Relaxed crystal structures

SrMnOF4 (Imma), relaxed in r2SCAN+U:
{"group": "Imma", "cell": {"a": 7.016, "b": 7.377, "c": 7.097}, "sites": [["Sr", "4e", 0, 0.25, 0.6936], ["Mn", "4c", 0.25, 0.25, 0.25], ["O", "4e", 0, 0.25, 0.3328], ["F", "8g", 0.25, 0.5007, 0.25], ["F", "8i", 0.1877, 0.25, 0.9997]]}

SrMnOF4 (P21/m), relaxed in r2SCAN+U:
{"group": "P2_1/m", "cell": {"a": 6.694, "b": 5.231, "c": 4.898, "beta": 94.6}, "sites": [["Sr", "2e", 0.3274, 0.75, 0.742], ["Mn", "2e", 0.1522, 0.25, 0.1466], ["O", "2a", 0, 0, 0], ["F", "4f", 0.3387, 0.0092, 0.3042], ["F", "2e", 0.3285, 0.25, 0.867], ["F", "2e", 0.0215, 0.25, 0.453]]}

AgMnF6 (P2/c), relaxed in r2SCAN+U:
{"group": "P2/c", "cell": {"a": 5.798, "b": 5.078, "c": 7.171, "beta": 82.99}, "sites": [["Mn", "2a", 0, 0, 0], ["Ag", "2b", 0.5, 0.5, 0], ["F", "2e", 0, 0.1265, 0.25], ["F", "2f", 0.5, 0.3254, 0.25], ["F", "4g", 0.2775, 0.1514, 0.9324], ["F", "4g", 0.8578, 0.2943, 0.9383]]}

Sr2MnOF5 (C2/m), relaxed in r2SCAN+U:
{"group": "C2/m", "cell": {"a": 15.706, "b": 4.053, "c": 8.173, "beta": 99.82}, "sites": [["Sr", "4i", 0.1721, 0.5, 0.1164], ["Sr", "4i", 0.1471, 0.5, 0.5649], ["Mn", "4i", 0.008, 0, 0.1745], ["O", "4i", 0.0795, 0, 0.0116], ["F", "4i", 0.0248, 0.5, 0.232], ["F", "4i", 0.1159, 0, 0.3413], ["F", "4i", 0.0703, 0, 0.6676], ["F", "4i", 0.2728, 0, 0.1417], ["F", "4i", 0.2435, 0, 0.6149]]}

Sr2MnOF5 (C2/m), relaxed in r2SCAN+U:
{"group": "C2/m", "cell": {"a": 13.531, "b": 5.603, "c": 7.142, "beta": 121.87}, "sites": [["Sr", "4i", 0.4572, 0.5, 0.223], ["Sr", "4i", 0.1657, 0.5, 0.2631], ["Mn", "4i", 0.3119, 0, 0.2173], ["O", "4e", 0.25, 0.25, 0], ["F", "8j", 0.3719, 0.2667, 0.4535], ["F", "4i", 0.4556, 0, 0.2372], ["F", "4i", 0.1871, 0, 0.2777], ["F", "4g", 0, 0.2462, 0]]}

Sr2MnNF5 (C2/m), relaxed in r2SCAN+U:
{"group": "C2/m", "cell": {"a": 14.199, "b": 5.417, "c": 7.131, "beta": 122.53}, "sites": [["Sr", "4i", 0.4578, 0.5, 0.2218], ["Sr", "4i", 0.1673, 0.5, 0.2609], ["Mn", "4i", 0.3101, 0, 0.2164], ["N", "4e", 0.25, 0.25, 0], ["F", "8j", 0.3717, 0.2611, 0.4628], ["F", "4i", 0.447, 0, 0.2418], ["F", "4i", 0.1918, 0, 0.2752], ["F", "4g", 0, 0.2509, 0]]}

SrMnOF4 (P21), relaxed in r2SCAN+U:
{"group": "P2_1", "cell": {"a": 6.739, "b": 4.916, "c": 5.557, "beta": 101.21}, "sites": [["Sr", "2a", 0.3098, 0.75, 0.671], ["Mn", "2a", 0.1541, 0.1579, 0.135], ["O", "2a", 0.0721, 0.8526, 0.958], ["F", "2a", 0.3891, -0.0438, 0.2796], ["F", "2a", 0.2978, 0.435, 0.3239], ["F", "2a", 0.2906, 0.2597, 0.8915], ["F", "2a", 0.0488, 0.0446, 0.4001]]}
